Relaxed structures from a DFT study of an O vacancy holding one H in amorphous InGaZnO4 of low density (5.24 g/cm³)

They can include metastable forms and reference structures, such as a clean host or a free molecule. Learned potentials proposed many of the starting structures, and made any amorphous part.

A periodic cell (24 Ga, 24 In, 96 O and 24 Zn atoms), relaxed in r2SCAN:
168
Lattice="13.4954 0 0 0 13.4954 0 0 0 13.4954" pbc="T T T"
O 6.502 2.955 0.04
O 7.12 0.414 0.139
O 4.47 0.77 0.082
O 9.796 1.376 0.118
Zn 11.696 1.675 0.076
O 4.749 10.977 0.078
In 8.988 12.949 0.153
Ga 6.009 7.697 0.29
O 1.9 12.517 0.535
O 13.014 0.24 0.601
O 12.797 10.244 0.626
Zn 8.227 2.299 0.711
O 6.062 5.894 0.774
Ga 0.729 5.953 0.816
O 2.509 6.318 0.75
O 2.057 9.558 0.767
O 10.735 12.163 0.947
O 0.631 4.086 1.016
Ga 11.054 10.372 1.096
In 5.941 12.335 1.068
Zn 8.904 8.26 1.186
Zn 3.115 11.076 1.229
O 7.948 11.558 1.257
Zn 2.186 2.896 1.376
O 3.878 3.68 1.451
O 4.703 8.053 1.578
Zn 0.443 9.075 1.623
In 5.121 2.008 1.695
In 4.221 5.722 1.836
O 13.428 7.113 1.967
Zn 0.986 13.464 2.002
O 11.82 2.072 2.079
O 10.24 7.432 2.299
In 11.589 13.461 2.305
O 8.697 3.031 2.504
Zn 13.118 3.41 2.509
O 5.34 0.106 2.66
O 1.79 1.553 2.703
Zn 11.687 6.326 2.657
O 6.091 10.904 2.907
O 11.456 4.461 2.991
O 8.39 9.145 3.003
Zn 4.908 9.323 3.035
O 11.147 10.112 2.982
Ga 7.943 10.903 2.991
Ga 10.401 2.708 3.159
O 5.931 3.118 3.217
O 13.18 12.491 3.2
O 3.461 10.905 3.259
O 10.003 0.755 3.361
Ga 10.058 8.694 3.614
O 0.443 9.569 3.56
O 4.275 5.824 3.84
Ga 12.679 10.84 3.847
Ga 7.565 2.828 3.932
Zn 0.561 7.525 4.016
In 4.977 12.183 4.175
O 0.345 3.598 4.308
O 8.933 11.758 4.317
O 2.332 7.962 4.35
Zn 2.243 9.913 4.434
O 12.497 6.564 4.574
Ga 8.945 0.075 4.672
In 1.85 2.293 4.654
In 5.176 4.304 4.855
O 5.167 8.754 4.933
O 10.474 3.006 5.021
O 7.67 1.331 5.07
In 12.068 4.395 5.056
O 3.704 2.92 5.217
O 7.221 3.982 5.388
In 3.866 7.189 5.43
O 10.268 8.303 5.369
O 12.235 11.015 5.612
O 6.355 11.304 5.662
Zn 10.382 11.513 5.819
O 4.357 13.12 5.958
Ga 6.241 9.531 6.182
O 2.02 1.014 6.314
O 2.156 10.696 6.305
O 9.949 13.418 6.259
Zn 4.154 1.516 6.395
O 4.923 5.707 6.457
In 11.901 7.281 6.46
Zn 10.582 1.809 6.568
Zn 2.521 12.61 6.809
In 7.417 2.663 6.939
O 0.062 8.421 6.919
Ga 9.29 8.749 6.878
O 12.099 5.219 6.979
O 12.356 2.298 7.085
O 7.519 8.533 7.088
In 0.129 10.604 7.159
O 3.091 7.876 7.326
O 9.738 10.475 7.322
In 5.692 12.221 7.429
O 5.567 1.976 7.627
In 0.573 1.279 7.802
O 10.487 7.777 7.922
O 5.486 9.945 7.889
O 0.796 12.597 7.927
O 9.036 1.943 7.96
O 1.113 3.396 8.031
Ga 12.84 3.885 7.984
Ga 1.4 7.791 8.02
In 3.434 9.896 7.989
Zn 8.948 13.383 7.976
Ga 5.249 5.707 8.219
O 3.788 12.079 8.421
O 6.783 4.583 8.634
O 7.288 12.676 8.573
Ga 10.62 10.732 8.929
O 12.437 10.762 8.866
O 1.014 6.321 9.035
O 1.599 9.454 8.976
Zn 2.126 4.591 9.117
Zn 6.776 8.616 9.107
O 4.057 4.6 9.161
O 10.181 12.491 9.183
O 5.494 7.15 9.32
In 5.452 2.983 9.467
O 13.288 0.981 9.716
O 12.183 3.772 9.697
Ga 10.192 7.773 9.743
O 8.423 7.225 9.822
In 0.01 12.364 9.924
Zn 8.873 2.425 9.969
Ga 7.828 5.47 9.991
O 9.243 4.331 10.205
O 9.982 9.549 10.247
Zn 10.929 5.059 10.296
Ga 3.807 12.264 10.289
Zn 7.142 12.012 10.364
O 7.05 2.08 10.505
Ga 12.107 2.102 10.517
O 11.612 6.81 10.475
O 10.397 1.405 10.673
O 3.624 10.395 10.672
Ga 1.865 9.736 10.823
O 6.901 10.03 10.769
O 2.356 13.229 10.809
In 0.261 6.675 10.928
Ga 10.378 13.052 10.9
O 5.441 12.784 11.006
O 4.276 2.273 11.058
O 1.668 4.337 11.082
Zn 5.05 6.455 11.058
O 0.73 11.024 11.37
O 6.784 5.487 11.491
O 12.028 12.58 11.509
O 1.691 8.078 11.616
O 8.864 12.129 11.659
Ga 3.233 3.597 11.789
Zn 5.2 10.077 11.885
In 5.936 1.181 12.039
In 8.65 9.812 11.952
O 12.553 2.709 12.215
O 4.331 4.974 12.25
O 4.859 8.039 12.292
Ga 0.507 3.773 12.499
In 2.654 0.468 12.675
O 13.409 5.645 12.657
O 2.045 2.508 12.89
Ga 6.063 4.617 12.931
In 13.376 11.919 13.082
O 7.571 8.442 13.347
In 3.052 8.095 13.356
O 9.981 9.443 13.483

A periodic cell (24 Ga, 1 H, 24 In, 95 O and 24 Zn atoms, charge +1), relaxed in r2SCAN:
168
Lattice="13.4954 0 0 0 13.4954 0 0 0 13.4954" pbc="T T T"
O 6.517 2.939 0.017
O 7.145 0.384 0.096
O 4.5 0.745 0.071
O 9.806 1.329 0.077
Zn 11.703 1.648 0.078
O 4.71 10.986 0.05
In 9.006 12.898 0.094
Ga 6.041 7.685 0.265
O 13.001 0.203 0.637
O 1.882 12.509 0.566
Zn 8.243 2.25 0.694
O 6.09 5.876 0.72
O 12.778 10.196 0.676
O 2.548 6.311 0.753
O 2.051 9.542 0.788
Ga 0.771 5.945 0.857
O 10.729 12.125 0.96
In 5.935 12.333 1.031
O 0.655 4.075 1.072
Zn 8.927 8.229 1.166
Ga 11.036 10.333 1.154
O 7.929 11.499 1.167
Zn 3.101 11.064 1.251
Zn 2.195 2.89 1.425
O 3.889 3.666 1.418
O 4.746 8.053 1.559
In 5.137 2.006 1.675
Zn 0.451 9.053 1.674
In 4.266 5.696 1.811
O 13.449 7.095 1.998
O 11.787 2.053 2.078
Zn 0.948 13.438 2.056
O 10.229 7.421 2.322
In 11.549 13.441 2.327
O 8.649 3.013 2.489
Zn 13.079 3.396 2.512
O 5.362 0.106 2.634
Zn 11.691 6.322 2.639
O 1.798 1.522 2.724
O 6.084 10.918 2.876
Ga 7.936 10.891 2.926
O 11.422 4.455 2.974
O 8.361 9.127 2.963
Zn 4.919 9.328 3.019
O 11.109 10.085 3.045
Ga 10.36 2.699 3.143
O 5.874 3.093 3.244
O 9.953 0.751 3.348
O 3.451 10.901 3.274
O 13.126 12.47 3.256
O 0.41 9.568 3.605
Ga 9.996 8.662 3.652
O 4.279 5.832 3.818
Ga 7.527 2.825 3.932
Ga 12.635 10.82 3.931
Zn 0.55 7.522 4.064
In 4.974 12.196 4.148
O 0.277 3.542 4.329
O 8.894 11.753 4.269
O 2.326 7.977 4.36
Zn 2.208 9.927 4.448
O 12.463 6.564 4.563
Ga 8.889 0.068 4.655
In 1.784 2.249 4.686
In 5.113 4.291 4.855
O 5.19 8.786 4.918
O 10.427 3.003 5.005
In 12.014 4.396 5.041
O 7.634 1.337 5.074
O 3.616 2.924 5.295
O 7.168 3.99 5.377
In 3.891 7.218 5.404
O 10.147 8.255 5.419
O 12.159 10.95 5.705
O 6.331 11.373 5.67
Zn 10.288 11.474 5.799
O 4.283 13.128 5.919
Ga 6.224 9.601 6.173
O 9.895 13.397 6.239
O 1.821 0.892 6.287
Zn 4.207 1.506 6.347
O 2.032 10.722 6.33
In 11.831 7.262 6.431
Zn 10.507 1.805 6.539
O 4.868 5.697 6.452
Zn 2.422 12.597 6.743
O 0.051 8.33 6.899
In 7.395 2.718 6.955
O 12.049 5.209 6.967
Ga 9.211 8.68 6.976
O 12.232 2.291 7.181
O 7.417 8.551 7.163
O 3.119 7.967 7.282
In 0.009 10.489 7.304
O 9.548 10.469 7.296
In 5.652 12.333 7.423
O 5.597 1.831 7.636
In 0.432 1.236 7.773
O 1.079 3.351 7.925
O 5.393 10.051 7.856
O 9.005 1.954 7.958
Ga 12.823 3.9 7.978
Ga 1.44 7.741 7.96
O 10.449 7.687 7.985
In 3.337 9.978 7.961
Zn 8.918 13.422 7.968
O 0.544 12.466 8.087
Ga 5.252 5.674 8.201
O 3.706 12.171 8.401
O 6.773 4.487 8.549
O 7.305 12.618 8.563
O 1.191 6.241 8.947
O 12.07 9.984 8.86
Ga 10.373 10.781 8.902
Zn 2.176 4.472 8.984
Zn 6.449 8.807 9.048
O 1.515 9.431 8.957
O 4.085 4.526 9.127
O 10.311 12.563 9.103
O 5.458 7.143 9.292
In 5.465 2.917 9.448
H 8.245 6.902 9.455
Ga 11.261 8.389 9.524
O 12.241 3.931 9.726
O 13.411 1.166 9.788
Ga 7.857 5.442 9.866
Zn 8.925 2.492 9.958
O 9.355 4.408 10.107
Zn 10.961 5.343 10.085
O 9.867 9.48 10.198
In 0.314 12.629 10.168
O 12.006 6.94 10.323
Ga 3.81 12.277 10.272
Zn 7.149 12.018 10.371
O 7.096 2.094 10.501
Ga 12.129 2.253 10.523
O 10.46 1.453 10.62
O 3.607 10.406 10.6
O 6.868 10.022 10.749
Ga 1.857 9.701 10.804
In 0.584 6.467 10.91
Ga 10.468 13.103 10.852
O 2.347 13.223 10.869
O 4.277 2.25 11.05
Zn 5.079 6.454 11.045
O 5.436 12.8 10.973
O 1.673 4.356 11.055
O 6.817 5.43 11.391
O 0.718 10.976 11.397
O 12.112 12.63 11.499
O 1.828 8.041 11.588
O 8.939 12.133 11.567
Ga 3.25 3.603 11.761
In 8.653 9.761 11.939
Zn 5.165 10.076 11.876
In 5.962 1.193 12.027
O 4.363 4.968 12.213
O 12.575 2.718 12.255
O 4.889 8.045 12.277
Ga 0.53 3.769 12.549
O 13.485 5.633 12.687
In 2.651 0.479 12.757
O 2.066 2.529 12.891
Ga 6.109 4.602 12.87
In 13.349 11.863 13.145
O 7.621 8.369 13.285
In 3.091 8.103 13.381
O 9.994 9.437 13.479

A periodic cell (24 Ga, 1 H, 24 In, 95 O and 24 Zn atoms, charge +1), relaxed in HSE06:
168
Lattice="13.4954 0 0 0 13.4954 0 0 0 13.4954" pbc="T T T"
O 6.53 2.947 0.028
O 7.126 0.375 0.081
O 4.491 0.791 0.064
O 9.797 1.331 0.078
Zn 11.699 1.66 0.072
O 4.728 11.011 0.07
In 8.989 12.911 0.089
Ga 6.036 7.677 0.267
O 12.976 0.186 0.625
O 12.76 10.216 0.649
O 1.875 12.526 0.552
Zn 8.263 2.289 0.695
O 6.075 5.873 0.727
O 2.552 6.313 0.766
O 2.058 9.537 0.789
Ga 0.777 5.936 0.851
O 10.696 12.136 0.975
O 0.66 4.073 1.062
Ga 11.024 10.353 1.146
In 5.95 12.338 1.05
Zn 8.921 8.233 1.17
Zn 3.099 11.072 1.239
O 7.932 11.547 1.211
Zn 2.207 2.891 1.412
O 3.9 3.661 1.454
O 4.749 8.049 1.56
Zn 0.434 9.072 1.646
In 5.151 2.009 1.676
In 4.265 5.689 1.817
O 13.446 7.093 1.976
Zn 0.928 13.445 2.043
O 11.792 2.05 2.072
O 10.211 7.408 2.33
In 11.539 13.447 2.315
O 8.674 3.03 2.502
Zn 13.106 3.371 2.519
O 5.328 0.099 2.63
Zn 11.683 6.317 2.626
O 1.754 1.541 2.72
O 6.089 10.92 2.892
Ga 7.939 10.906 2.949
O 11.454 4.449 2.969
O 8.372 9.147 2.969
Zn 4.935 9.323 3.025
O 11.111 10.075 3.032
Ga 10.382 2.709 3.15
O 13.101 12.469 3.24
O 5.888 3.073 3.253
O 3.455 10.897 3.281
O 9.983 0.765 3.37
Ga 9.998 8.657 3.648
O 0.403 9.574 3.584
O 4.269 5.812 3.816
Ga 7.545 2.85 3.936
Ga 12.627 10.821 3.922
Zn 0.545 7.52 4.019
In 4.961 12.187 4.143
O 0.296 3.536 4.341
O 8.885 11.778 4.287
O 2.313 7.964 4.375
Zn 2.199 9.916 4.437
O 12.463 6.566 4.561
Ga 8.905 0.092 4.662
In 1.789 2.233 4.686
In 5.106 4.28 4.847
O 5.195 8.733 4.912
O 10.455 3.026 5.006
In 12.041 4.406 5.026
O 7.665 1.371 5.077
O 3.629 2.889 5.268
O 7.162 4.013 5.373
In 3.876 7.194 5.398
O 10.155 8.245 5.413
O 12.163 10.957 5.696
O 6.291 11.329 5.664
Zn 10.29 11.493 5.816
O 4.296 13.119 5.926
Ga 6.213 9.558 6.163
O 1.757 0.864 6.256
Zn 4.289 1.5 6.315
O 2.018 10.721 6.33
O 9.891 13.411 6.252
O 4.848 5.679 6.449
In 11.837 7.253 6.425
Zn 10.505 1.821 6.54
Zn 2.417 12.601 6.742
O 12.077 5.206 6.946
O 0.028 8.335 6.937
In 7.416 2.773 6.959
Ga 9.222 8.67 6.968
O 12.229 2.282 7.196
O 7.429 8.552 7.156
O 3.096 7.958 7.263
O 9.565 10.452 7.295
In 13.489 10.494 7.3
In 5.642 12.263 7.418
O 5.627 1.903 7.619
In 0.423 1.236 7.765
O 5.369 10.008 7.841
O 1.07 3.345 7.933
In 3.316 9.963 7.923
O 8.994 1.974 7.961
Ga 12.816 3.891 7.972
Ga 1.432 7.743 7.972
O 10.462 7.683 7.977
Zn 8.896 13.438 7.973
O 0.534 12.454 8.094
Ga 5.245 5.66 8.197
O 3.71 12.136 8.4
O 7.277 12.61 8.547
O 6.78 4.502 8.562
O 12.065 9.983 8.861
Ga 10.369 10.772 8.905
Zn 2.167 4.471 8.994
O 1.197 6.256 8.976
Zn 6.445 8.785 9.04
O 1.542 9.425 8.969
O 4.087 4.51 9.118
O 10.273 12.547 9.112
O 5.455 7.124 9.289
In 5.473 2.919 9.445
H 8.25 6.913 9.471
Ga 11.265 8.385 9.518
O 12.221 3.918 9.712
O 13.412 1.159 9.773
Ga 7.853 5.451 9.887
Zn 8.927 2.503 9.975
O 9.347 4.422 10.145
Zn 10.97 5.335 10.123
O 9.871 9.47 10.2
In 0.329 12.636 10.162
O 12.006 6.95 10.342
Ga 3.813 12.272 10.271
Zn 7.145 12.015 10.367
O 7.088 2.106 10.513
Ga 12.135 2.244 10.514
O 10.468 1.444 10.619
O 3.607 10.421 10.647
Ga 1.868 9.71 10.813
O 6.877 10.02 10.76
Ga 10.471 13.096 10.849
In 0.583 6.495 10.923
O 2.358 13.227 10.87
O 4.286 2.247 11.032
O 5.434 12.807 10.966
O 1.683 4.348 11.059
Zn 5.084 6.454 11.054
O 6.824 5.451 11.417
O 0.729 10.992 11.391
O 12.121 12.627 11.476
O 1.817 8.056 11.609
O 8.948 12.137 11.58
Ga 3.256 3.588 11.747
In 8.656 9.739 11.929
Zn 5.166 10.082 11.896
In 5.956 1.193 12.025
O 12.588 2.717 12.242
O 4.373 4.944 12.208
O 4.876 8.043 12.292
Ga 0.542 3.764 12.54
O 0.009 5.631 12.678
In 2.663 0.478 12.75
O 2.075 2.522 12.883
Ga 6.11 4.602 12.877
In 13.346 11.872 13.124
O 7.612 8.367 13.288
In 3.089 8.097 13.396
O 9.973 9.453 13.483

A periodic cell (24 Ga, 24 In, 96 O and 24 Zn atoms), relaxed in HSE06:
168
Lattice="13.4954 0 0 0 13.4954 0 0 0 13.4954" pbc="T T T"
O 7.115 0.413 0.13
O 4.481 0.807 0.083
O 9.796 1.374 0.116
Zn 11.7 1.688 0.069
O 6.525 2.967 0.052
O 4.765 11.008 0.101
In 8.978 12.959 0.149
Ga 6.005 7.695 0.295
O 1.894 12.534 0.536
O 12.992 0.223 0.591
O 12.783 10.263 0.594
Zn 8.255 2.333 0.71
Ga 0.743 5.944 0.802
O 6.049 5.895 0.78
O 2.52 6.323 0.762
O 2.067 9.558 0.772
O 0.639 4.085 1.003
O 10.704 12.167 0.968
Ga 11.048 10.385 1.085
In 5.956 12.35 1.087
Zn 8.9 8.259 1.184
Zn 3.117 11.084 1.228
O 7.947 11.598 1.285
Zn 2.203 2.898 1.372
O 3.891 3.678 1.491
O 4.708 8.055 1.582
Zn 0.43 9.095 1.596
In 5.148 2.019 1.692
In 4.225 5.719 1.844
O 13.43 7.109 1.938
Zn 0.965 13.473 1.998
O 11.828 2.069 2.072
O 10.219 7.411 2.305
In 11.58 13.467 2.292
O 8.724 3.048 2.515
Zn 13.15 3.384 2.515
Zn 11.686 6.323 2.635
O 5.32 0.107 2.66
O 1.729 1.582 2.71
O 6.1 10.912 2.923
O 11.489 4.457 2.98
O 8.402 9.161 2.999
Zn 4.927 9.324 3.043
O 11.155 10.088 2.964
Ga 7.948 10.914 3.001
Ga 10.427 2.718 3.163
O 5.95 3.112 3.221
O 13.153 12.489 3.187
O 3.47 10.905 3.272
O 10.032 0.769 3.378
O 0.44 9.576 3.538
Ga 10.057 8.683 3.608
O 4.277 5.814 3.842
Ga 12.671 10.837 3.832
Ga 7.585 2.855 3.932
Zn 0.557 7.526 3.974
In 4.972 12.183 4.172
O 0.359 3.601 4.323
O 8.93 11.775 4.322
O 2.319 7.951 4.372
Zn 2.238 9.902 4.424
O 12.495 6.575 4.571
Ga 8.962 0.089 4.67
In 1.855 2.296 4.66
In 5.172 4.298 4.852
O 5.168 8.717 4.934
O 10.506 3.027 5.019
In 12.089 4.415 5.037
O 7.697 1.354 5.06
O 3.715 2.9 5.194
O 7.212 3.986 5.394
In 3.856 7.172 5.429
O 10.266 8.291 5.363
O 12.235 11.018 5.596
O 6.325 11.279 5.661
Zn 10.38 11.521 5.829
O 4.357 13.108 5.961
Ga 6.227 9.509 6.178
O 2.013 1.023 6.317
O 2.129 10.696 6.306
O 9.944 13.423 6.263
Zn 4.162 1.508 6.391
O 4.904 5.693 6.459
In 11.902 7.276 6.455
Zn 10.584 1.817 6.56
Zn 2.511 12.612 6.816
In 7.417 2.652 6.919
Ga 9.293 8.732 6.87
O 12.121 5.217 6.958
O 0.029 8.428 6.967
O 12.355 2.277 7.102
O 7.522 8.542 7.085
In 0.109 10.612 7.145
O 3.059 7.875 7.308
O 9.758 10.449 7.316
In 5.676 12.18 7.424
O 5.576 2 7.614
In 0.573 1.284 7.804
O 10.479 7.748 7.913
In 3.409 9.887 7.948
O 5.454 9.918 7.871
O 0.779 12.601 7.92
O 9.021 1.949 7.952
O 1.096 3.396 8.037
Ga 12.826 3.874 7.974
Ga 1.387 7.797 8.041
Zn 8.933 13.388 7.978
Ga 5.238 5.685 8.221
O 3.788 12.053 8.424
O 7.269 12.654 8.549
O 6.776 4.587 8.66
O 12.426 10.775 8.849
Ga 10.611 10.725 8.929
O 1.625 9.452 8.994
Zn 2.111 4.588 9.133
O 4.053 4.569 9.145
O 1.012 6.348 9.085
Zn 6.77 8.582 9.098
O 10.15 12.473 9.19
O 5.478 7.129 9.32
In 5.462 2.973 9.46
O 13.288 0.972 9.709
O 12.156 3.758 9.679
Ga 10.182 7.766 9.732
O 8.419 7.217 9.811
In 13.477 12.362 9.903
Zn 8.875 2.437 9.972
Ga 7.822 5.469 10.008
O 9.238 4.341 10.239
O 9.982 9.538 10.243
Zn 10.936 5.045 10.332
Ga 3.818 12.265 10.292
Zn 7.14 12.003 10.351
O 7.05 2.078 10.507
Ga 12.111 2.095 10.509
O 11.592 6.817 10.496
O 10.403 1.397 10.664
O 3.623 10.418 10.725
Ga 1.874 9.761 10.834
O 6.911 10.029 10.785
O 2.398 13.251 10.826
In 0.226 6.746 10.944
Ga 10.372 13.048 10.896
O 4.305 2.261 11.047
O 5.454 12.785 11.001
O 1.695 4.278 11.08
Zn 5.056 6.454 11.072
O 0.737 11.061 11.351
O 6.799 5.513 11.519
O 12.021 12.572 11.493
O 1.656 8.119 11.646
O 8.874 12.128 11.672
Ga 3.254 3.564 11.782
In 8.653 9.806 11.948
Zn 5.203 10.089 11.908
In 5.944 1.173 12.034
O 12.567 2.712 12.201
O 4.348 4.942 12.244
O 4.843 8.039 12.31
Ga 0.532 3.761 12.486
O 13.451 5.644 12.631
In 2.68 0.46 12.687
O 2.066 2.491 12.9
Ga 6.071 4.62 12.939
In 13.376 11.931 13.061
O 7.562 8.444 13.349
In 3.049 8.095 13.371
O 9.968 9.453 13.482

A periodic cell (24 Ga, 1 H, 24 In, 95 O and 24 Zn atoms, charge -1), relaxed in r2SCAN:
168
Lattice="13.4954 0 0 0 13.4954 0 0 0 13.4954" pbc="T T T"
O 6.561 2.891 0.017
O 7.534 8.299 0.043
O 4.5 0.72 0.062
Zn 11.712 1.674 0.061
O 9.909 9.292 0.096
O 4.784 10.926 0.111
In 9.016 12.802 0.057
O 7.159 0.354 0.167
O 9.851 1.239 0.215
Ga 5.962 7.578 0.36
O 13.007 0.217 0.592
O 12.792 10.156 0.629
O 1.895 12.499 0.557
Zn 8.265 2.169 0.738
O 2.529 6.261 0.745
O 6.036 5.768 0.763
O 2.085 9.514 0.835
Ga 0.747 5.918 0.885
O 10.79 12.046 0.864
O 0.669 4.05 1.074
Ga 11.036 10.242 1.1
In 5.993 12.277 1.103
Zn 3.119 11.07 1.222
Zn 2.191 2.814 1.386
O 3.881 3.594 1.45
Zn 8.861 8.239 1.391
O 8.005 11.581 1.37
O 4.677 7.97 1.634
In 5.178 1.965 1.662
Zn 0.454 9.039 1.661
In 4.208 5.619 1.837
O 13.44 7.079 2.03
Zn 0.94 13.436 2.009
O 11.83 2.058 2.087
In 11.513 13.434 2.222
O 8.713 2.998 2.51
O 10.162 7.349 2.517
Zn 13.127 3.38 2.552
O 5.351 0.076 2.661
O 1.726 1.532 2.735
Zn 11.698 6.336 2.719
O 6.104 10.868 2.936
O 11.474 4.456 3.014
Zn 4.916 9.296 3.038
O 11.127 10.042 3.018
Ga 7.96 10.888 3.072
Ga 10.421 2.691 3.177
O 5.947 3.099 3.2
O 8.369 9.125 3.191
O 13.106 12.471 3.159
O 3.475 10.882 3.26
O 10.019 0.744 3.384
O 0.428 9.563 3.59
O 4.269 5.806 3.838
Ga 10.05 8.665 3.78
Ga 12.646 10.831 3.836
Ga 7.575 2.806 3.933
Zn 0.526 7.54 4.13
In 4.978 12.162 4.178
O 0.344 3.639 4.352
O 2.323 7.949 4.365
Zn 2.239 9.903 4.409
O 8.954 11.758 4.37
Ga 8.953 0.08 4.691
In 1.847 2.327 4.661
O 12.454 6.6 4.674
In 5.194 4.297 4.838
O 5.203 8.743 4.945
O 10.478 3.006 5.04
O 7.657 1.316 5.074
In 12.047 4.426 5.085
O 3.72 2.922 5.212
O 7.219 3.959 5.39
In 3.881 7.187 5.427
O 10.241 8.31 5.554
O 12.242 11.033 5.608
O 6.365 11.337 5.682
Zn 10.39 11.531 5.837
O 4.337 13.1 5.945
Ga 6.265 9.563 6.179
O 2.028 1.044 6.296
O 2.14 10.723 6.274
O 9.952 13.437 6.268
Zn 4.144 1.503 6.37
O 4.927 5.689 6.454
Zn 10.57 1.814 6.6
In 11.844 7.284 6.614
Zn 2.534 12.644 6.808
In 7.386 2.657 6.966
O 12.04 5.215 7.03
O 0.044 8.42 6.963
O 12.334 2.307 7.14
Ga 9.297 8.797 7.095
In 0.146 10.636 7.131
O 7.506 8.618 7.201
O 3.09 7.918 7.282
O 9.815 10.529 7.379
In 5.712 12.305 7.449
O 5.587 1.747 7.632
In 0.58 1.3 7.792
O 5.421 9.975 7.85
In 3.384 9.944 7.929
O 0.863 12.655 7.924
O 9.013 1.935 7.971
O 1.123 3.412 7.971
Ga 12.848 3.9 8.005
Ga 1.421 7.794 8.024
Zn 8.947 13.371 7.993
Ga 5.252 5.612 8.214
O 10.426 7.761 8.158
O 3.81 12.095 8.434
O 6.731 4.358 8.546
O 7.355 12.534 8.595
Ga 10.766 10.904 8.928
O 12.582 10.852 8.862
O 1.141 6.291 9.01
O 1.637 9.44 9.001
O 4.075 4.472 9.122
Zn 2.159 4.552 9.079
H 8.136 6.673 9.131
Zn 6.455 8.775 9.088
O 10.396 12.692 9.079
O 5.454 7.088 9.297
In 5.425 2.822 9.445
O 12.27 3.855 9.742
O 13.407 1.057 9.755
Ga 7.835 5.333 9.839
Zn 8.908 2.401 9.982
Ga 10.471 7.977 10.045
In 0.147 12.423 9.962
O 9.311 4.309 10.175
Zn 10.948 5.164 10.226
O 10.268 9.809 10.284
Ga 3.873 12.213 10.311
O 11.886 6.803 10.418
Zn 7.295 11.855 10.422
O 7.071 2.057 10.516
Ga 12.193 2.172 10.528
O 10.484 1.516 10.705
O 3.669 10.364 10.717
Ga 1.9 9.723 10.848
O 6.924 9.846 10.771
O 2.397 13.169 10.813
Ga 10.448 13.158 10.844
In 0.447 6.559 10.947
O 5.528 12.686 11.001
O 4.267 2.161 11.054
O 1.703 4.34 11.089
Zn 5.1 6.42 11.063
O 6.866 5.445 11.42
O 0.757 11.001 11.411
O 8.87 12.446 11.511
O 12.096 12.653 11.477
O 1.778 8.053 11.631
Ga 3.263 3.534 11.761
In 8.727 8.839 11.826
Zn 5.268 10.029 11.924
In 5.999 1.077 12.031
O 4.406 4.883 12.184
O 12.606 2.721 12.251
O 4.881 7.966 12.33
Ga 0.556 3.77 12.549
In 2.666 0.421 12.685
O 13.477 5.622 12.712
O 2.07 2.48 12.884
Ga 6.14 4.546 12.866
In 13.288 11.872 13.09
In 3.065 8.066 13.388
